Relaxed structures: I-42m Cu2ZnSiTe4(001) on Pm-3m SrTiO3(100)

2 cells of Cu2ZnSiTe4(001) on 5 of SrTiO3(100), with [110] along [012]; the film is strained by +3.6% and +3.6% in the plane and −4.6% along its normal. The learned potential PET-MAD placed the film on the substrate, for up to three pairs of terminations. DFT then relaxed up to 6 Å on each side of the interface, with the rest of the substrate held and the rest of the film rigid, and the same atoms of each slab alone.

The interface (16 Cu, 75 O, 8 Si, 25 Sr, 32 Te, 25 Ti and 8 Zn atoms), relaxed in r2SCAN+rVV10:
189
Lattice="3.902 7.804 0 -7.804 3.902 0 0 0 53.76" pbc="T T F"
O -3.856 1.979 6.633
O 0.046 1.979 6.633
O -5.815 3.936 6.626
O -1.913 3.936 6.626
O -3.856 5.881 6.633
O 0.046 5.881 6.633
O -5.815 7.838 6.626
O -1.913 7.838 6.626
O 1.989 7.838 6.626
O -3.856 9.783 6.633
Ti -2.012 1.905 6.72
Ti -5.914 5.807 6.72
Ti -2.012 5.807 6.72
Ti 1.89 5.807 6.72
Ti -2.012 9.709 6.72
Sr -3.937 3.886 8.46
Sr -0.035 3.886 8.46
Sr -3.937 7.788 8.46
Sr -0.035 7.788 8.46
Sr 3.867 7.788 8.46
O -1.932 1.957 8.561
O -5.834 5.859 8.561
O -1.932 5.859 8.561
O 1.97 5.859 8.561
O -1.932 9.761 8.561
Ti -1.994 1.948 10.529
O -3.88 1.952 10.511
O 0.022 1.952 10.511
O -5.825 3.902 10.512
O -1.923 3.902 10.512
Ti -5.896 5.85 10.529
Ti -1.994 5.85 10.529
Ti 1.908 5.85 10.529
O -3.88 5.854 10.511
O 0.022 5.854 10.511
O -5.825 7.804 10.512
O -1.923 7.804 10.512
O 1.979 7.804 10.512
O -3.88 9.755 10.511
Ti -1.994 9.752 10.529
Sr 0 0 12.45
O -1.951 1.951 12.45
Sr -3.902 3.902 12.45
Sr 0 3.902 12.45
O -5.853 5.853 12.45
O -1.951 5.853 12.45
O 1.951 5.853 12.45
Sr -3.902 7.804 12.45
Sr 0 7.804 12.45
O -1.951 9.755 12.45
O -3.902 1.951 14.401
Ti -1.951 1.951 14.401
O 0 1.951 14.401
O -5.853 3.902 14.401
O -1.951 3.902 14.401
O 1.951 3.902 14.401
Ti -5.853 5.853 14.401
O -3.902 5.853 14.401
Ti -1.951 5.853 14.401
O 0 5.853 14.401
Ti 1.951 5.853 14.401
O -1.951 7.804 14.401
O 1.951 7.804 14.401
O -3.902 9.755 14.401
Ti -1.951 9.755 14.401
Sr 0 0 16.352
O -1.951 1.951 16.352
Sr -3.902 3.902 16.352
Sr 0 3.902 16.352
O -5.853 5.853 16.352
O -1.951 5.853 16.352
O 1.951 5.853 16.352
Sr -3.902 7.804 16.352
Sr 0 7.804 16.352
O -1.951 9.755 16.352
O -3.902 1.951 18.303
Ti -1.951 1.951 18.303
O 0 1.951 18.303
O -5.853 3.902 18.303
O -1.951 3.902 18.303
O 1.951 3.902 18.303
Ti -5.853 5.853 18.303
O -3.902 5.853 18.303
Ti -1.951 5.853 18.303
O 0 5.853 18.303
Ti 1.951 5.853 18.303
O -1.951 7.804 18.303
O 1.951 7.804 18.303
O -3.902 9.755 18.303
Ti -1.951 9.755 18.303
Sr -3.93 3.903 20.219
Sr 0.027 3.902 20.219
O -5.853 5.853 20.223
O 1.92 5.876 20.223
Sr -3.919 7.815 20.212
Sr 0 7.804 20.218
O -1.92 9.731 20.223
Sr -3.886 11.696 20.212
O -1.958 1.962 20.282
O -1.943 5.841 20.281
O -5.845 3.906 22.14
O 1.943 3.897 22.141
O -3.902 9.755 22.103
Ti -1.951 1.949 22.223
O -0.021 1.947 22.233
O -3.881 5.856 22.232
Ti -1.952 5.856 22.222
O -0.003 5.86 22.231
Ti 1.954 5.859 22.239
O -1.953 7.792 22.24
O 1.953 7.815 22.241
O 0.003 9.747 22.229
Ti -1.955 9.75 22.238
O -1.951 3.901 22.273
Ti -5.854 5.854 22.257
Sr -3.931 3.889 24.001
Sr 0.028 3.916 24.002
Sr -3.972 7.847 23.968
Sr -0.002 7.806 24.026
Sr -3.832 11.662 23.969
O 2.047 5.775 24.093
O -5.852 5.852 24.101
O -2.045 9.831 24.093
O -2.018 1.95 24.262
O -1.886 5.853 24.262
Cu -1.611 1.402 26.057
Cu -2.296 6.394 26.058
Te 1.754 6.894 27.071
Te -1.759 8.705 27.073
Te 0.074 2.949 27.215
Te -3.978 4.843 27.216
Zn -3.905 9.749 28.51
Si -5.854 5.847 28.647
Zn -1.952 3.895 28.718
Si -0.002 7.799 28.683
Te -6.805 3.943 30.102
Te -4.901 7.75 30.104
Te -2.971 1.868 30.179
Te -0.931 5.922 30.177
Cu -0.973 0.968 31.491
Cu -4.877 2.92 31.494
Cu 0.976 4.871 31.494
Cu -2.924 6.821 31.491
Te -0.078 2.962 32.832
Te -3.835 4.838 32.833
Te 2.018 6.788 32.833
Te -2.029 8.815 32.832
Si -1.958 3.897 34.315
Zn -5.862 5.845 34.32
Zn -0.009 7.796 34.32
Si -3.909 9.75 34.315
Te -2.887 2.014 35.798
Te -6.869 3.82 35.803
Te -1.016 5.771 35.803
Te -4.838 7.867 35.798
Cu -0.975 0.969 37.143
Cu -4.875 2.919 37.14
Cu 0.978 4.87 37.14
Cu -2.926 6.822 37.143
Te 0.067 2.886 38.482
Te -3.98 4.913 38.481
Te 1.873 6.864 38.481
Te -1.884 8.739 38.482
Zn -1.96 3.894 39.969
Si -5.86 5.848 39.964
Si -0.007 7.799 39.964
Zn -3.911 9.747 39.969
Te -6.789 3.965 41.447
Te -0.936 5.917 41.447
Te -2.967 1.869 41.452
Te -4.918 7.722 41.452
Cu -0.973 0.968 42.789
Cu -4.877 2.92 42.792
Cu 0.976 4.871 42.792
Cu -2.924 6.821 42.789
Te -0.063 2.969 44.135
Te -3.84 4.827 44.136
Te 2.013 6.778 44.136
Te -2.014 8.822 44.135
Si -1.957 3.892 45.621
Si -3.908 9.745 45.621
Zn -5.857 5.841 45.68
Zn -0.004 7.792 45.68
Te -2.669 1.948 47.141
Te -7.088 3.877 47.142
Te -1.236 5.828 47.142
Te -4.62 7.801 47.141
Cu -4.88 2.909 47.218
Cu 0.973 4.86 47.218

The strained slab of I-42m Cu2ZnSiTe4(001) alone (16 Cu, 8 Si, 32 Te and 8 Zn atoms), relaxed in r2SCAN+rVV10:
64
Lattice="3.902 7.804 0 -7.804 3.902 0 0 0 33.6" pbc="T T F"
Cu -0.983 0.972 6.647
Cu -2.933 6.825 6.646
Te 0.212 3.059 6.768
Te -4.108 4.726 6.766
Te 1.744 6.677 6.767
Te -1.74 8.912 6.767
Zn -1.951 3.888 8.255
Si -5.852 5.84 8.304
Si 0 7.791 8.305
Zn -3.902 9.741 8.256
Te -2.95 1.864 9.802
Te -6.805 3.962 9.8
Te -0.952 5.913 9.8
Te -4.902 7.717 9.802
Cu -0.974 0.96 11.141
Cu -4.878 2.912 11.144
Cu 0.975 4.863 11.144
Cu -2.925 6.813 11.141
Te -0.079 2.954 12.483
Te -3.836 4.83 12.484
Te 2.017 6.781 12.484
Te -2.03 8.807 12.483
Si -1.959 3.889 13.966
Zn -5.863 5.837 13.971
Zn -0.01 7.788 13.971
Si -3.91 9.742 13.966
Te -2.888 2.007 15.449
Te -4.839 7.86 15.449
Te -6.87 3.812 15.453
Te -1.017 5.763 15.453
Cu -0.976 0.961 16.793
Cu -4.876 2.911 16.79
Cu 0.977 4.862 16.79
Cu -2.927 6.814 16.793
Te 0.066 2.879 18.133
Te -3.981 4.905 18.132
Te 1.872 6.856 18.132
Te -1.885 8.732 18.133
Zn -1.961 3.886 19.62
Si -5.861 5.84 19.615
Si -0.008 7.791 19.615
Zn -3.912 9.739 19.62
Te -2.968 1.861 21.102
Te -6.79 3.958 21.098
Te -0.937 5.909 21.098
Te -4.919 7.714 21.102
Cu -0.974 0.96 22.439
Cu -4.878 2.912 22.442
Cu 0.975 4.863 22.442
Cu -2.925 6.813 22.439
Te -0.064 2.961 23.786
Te -3.841 4.819 23.787
Te 2.012 6.77 23.787
Te -2.015 8.814 23.786
Si -1.958 3.884 25.272
Zn -5.858 5.833 25.331
Zn -0.005 7.784 25.331
Si -3.909 9.737 25.272
Te -2.67 1.941 26.792
Te -7.089 3.87 26.793
Te -1.237 5.821 26.793
Te -4.621 7.793 26.792
Cu -4.88 2.901 26.869
Cu 0.972 4.852 26.869

The interface (16 Cu, 75 O, 8 Si, 25 Sr, 32 Te, 25 Ti and 8 Zn atoms), relaxed in r2SCAN+rVV10:
189
Lattice="3.902 7.804 0 -7.804 3.902 0 0 0 53.76" pbc="T T F"
O -1.954 1.948 6.606
O -5.856 5.85 6.606
O -1.954 5.85 6.606
O 1.948 5.85 6.606
O -1.954 9.752 6.606
Sr -7.8 3.904 6.815
Sr -3.898 3.904 6.815
Sr 0.004 3.904 6.815
Sr -3.898 7.806 6.815
Sr 0.004 7.806 6.815
Ti -1.95 1.952 8.507
Ti -5.852 5.854 8.507
Ti -1.95 5.854 8.507
Ti 1.952 5.854 8.507
Ti -1.95 9.756 8.507
O -0.001 1.949 8.552
O -5.854 3.9 8.551
O -1.952 3.9 8.551
O 1.95 3.9 8.551
O -3.903 5.851 8.552
O -0.001 5.851 8.552
O -1.952 7.802 8.551
O 1.95 7.802 8.551
O -3.903 9.753 8.552
O -0.001 9.753 8.552
O -1.952 1.949 10.518
O -5.854 5.851 10.518
O -1.952 5.851 10.518
O 1.95 5.851 10.518
O -1.952 9.753 10.518
Sr -7.802 3.903 10.56
Sr -3.9 3.903 10.56
Sr 0.002 3.903 10.56
Sr -3.9 7.805 10.56
Sr 0.002 7.805 10.56
O -3.902 1.951 12.453
Ti -1.951 1.951 12.453
O 0 1.951 12.453
O -5.853 3.902 12.453
O -1.951 3.902 12.453
O 1.951 3.902 12.453
Ti -5.853 5.853 12.453
O -3.902 5.853 12.453
Ti -1.951 5.853 12.453
O 0 5.853 12.453
Ti 1.951 5.853 12.453
O -1.951 7.804 12.453
O 1.951 7.804 12.453
O -3.902 9.755 12.453
Ti -1.951 9.755 12.453
Sr 0 0 14.404
O -1.951 1.951 14.404
Sr -3.902 3.902 14.404
Sr 0 3.902 14.404
O -5.853 5.853 14.404
O -1.951 5.853 14.404
O 1.951 5.853 14.404
Sr -3.902 7.804 14.404
Sr 0 7.804 14.404
O -1.951 9.755 14.404
O -3.902 1.951 16.355
Ti -1.951 1.951 16.355
O 0 1.951 16.355
O -5.853 3.902 16.355
O -1.951 3.902 16.355
O 1.951 3.902 16.355
Ti -5.853 5.853 16.355
O -3.902 5.853 16.355
Ti -1.951 5.853 16.355
O 0 5.853 16.355
Ti 1.951 5.853 16.355
O -1.951 7.804 16.355
O 1.951 7.804 16.355
O -3.902 9.755 16.355
Ti -1.951 9.755 16.355
Sr 0 0 18.306
O -1.951 1.951 18.306
Sr -3.902 3.902 18.306
Sr 0 3.902 18.306
O -5.853 5.853 18.306
O -1.951 5.853 18.306
O 1.951 5.853 18.306
Sr -3.902 7.804 18.306
Sr 0 7.804 18.306
O -1.951 9.755 18.306
Ti -1.978 1.97 20.218
O -5.845 3.896 20.246
O -1.936 3.897 20.241
Ti -5.876 5.866 20.249
Ti -1.974 5.868 20.236
O -5.841 7.796 20.239
O -1.94 7.795 20.249
O 0.011 9.748 20.206
Ti -1.971 9.765 20.222
O 0.007 1.944 20.269
O -3.889 5.841 20.251
O 0.008 5.85 20.25
Ti 1.926 5.865 20.256
O 1.968 7.798 20.253
O -3.886 9.748 20.264
O -2.014 1.955 22.184
O -1.937 5.837 22.217
O 1.95 5.824 22.21
O -5.819 5.862 22.211
O -1.867 9.756 22.184
Sr -3.914 3.915 22.276
Sr 0.022 3.936 22.297
Sr -3.965 7.803 22.301
Sr -0.02 7.813 22.284
Sr 3.877 7.8 22.251
O 0.006 1.933 24.034
Ti -1.926 2.006 24.007
O -3.849 9.748 24.047
Ti -2.029 9.747 24.011
O -5.822 3.883 24.081
O -1.898 3.886 24.072
Ti -5.892 5.785 24.098
O -3.874 5.833 24.129
Ti -2.016 5.883 24.067
O 0.037 5.857 24.14
Ti 1.874 5.951 24.115
O -1.952 7.792 24.052
O 1.974 7.808 24.067
O -3.867 1.936 24.204
O -5.828 7.78 24.157
Cu -5.85 7.788 26.088
Cu -0.009 9.746 26.172
Te -2.938 4.045 27.115
Te -6.713 5.673 27.141
Te 2.782 6.024 27.124
Te -1 7.651 27.108
Zn -0.981 2.939 28.591
Si 0.891 6.847 28.649
Zn -2.955 8.752 28.588
Si -4.824 4.845 28.658
Te -5.841 2.975 30.11
Te 0.016 4.938 30.133
Te -3.955 6.76 30.137
Te 1.9 8.716 30.109
Cu 1.93 3.898 31.47
Cu -1.97 5.848 31.473
Cu 3.883 7.799 31.473
Cu -0.021 9.751 31.47
Te 0.89 1.979 32.812
Te -2.865 3.86 32.811
Te -1.061 7.832 32.812
Te -4.815 9.713 32.811
Si -0.989 2.917 34.294
Zn -4.892 4.864 34.299
Zn 0.961 6.815 34.299
Si -2.94 8.77 34.294
Te -1.937 1.044 35.777
Te -0.055 4.794 35.782
Te -3.888 6.897 35.777
Te -2.006 10.647 35.782
Cu 1.932 3.897 37.122
Cu -1.972 5.849 37.119
Cu 3.881 7.8 37.119
Cu -0.019 9.75 37.122
Te -3.012 3.93 38.461
Te -6.766 5.811 38.46
Te 2.841 5.881 38.461
Te -0.914 7.761 38.46
Zn -0.99 2.913 39.948
Si -4.891 4.868 39.943
Si 0.962 6.819 39.943
Zn -2.941 8.766 39.948
Te -5.839 2.995 41.426
Te 0.014 4.946 41.426
Te -3.957 6.745 41.431
Te 1.896 8.696 41.431
Cu 1.93 3.898 42.768
Cu -1.97 5.848 42.771
Cu 3.883 7.799 42.771
Cu -0.021 9.751 42.768
Te 0.884 1.969 44.115
Te -2.868 3.875 44.115
Te -1.067 7.822 44.115
Te -4.819 9.728 44.115
Si -0.993 2.914 45.6
Si -2.944 8.767 45.6
Zn -4.899 4.866 45.659
Zn 0.954 6.817 45.659
Te -2.121 1.178 47.12
Te 0.123 4.653 47.121
Te -4.072 7.031 47.12
Te -1.828 10.506 47.121
Cu -1.977 5.839 47.197
Cu 3.876 7.79 47.197
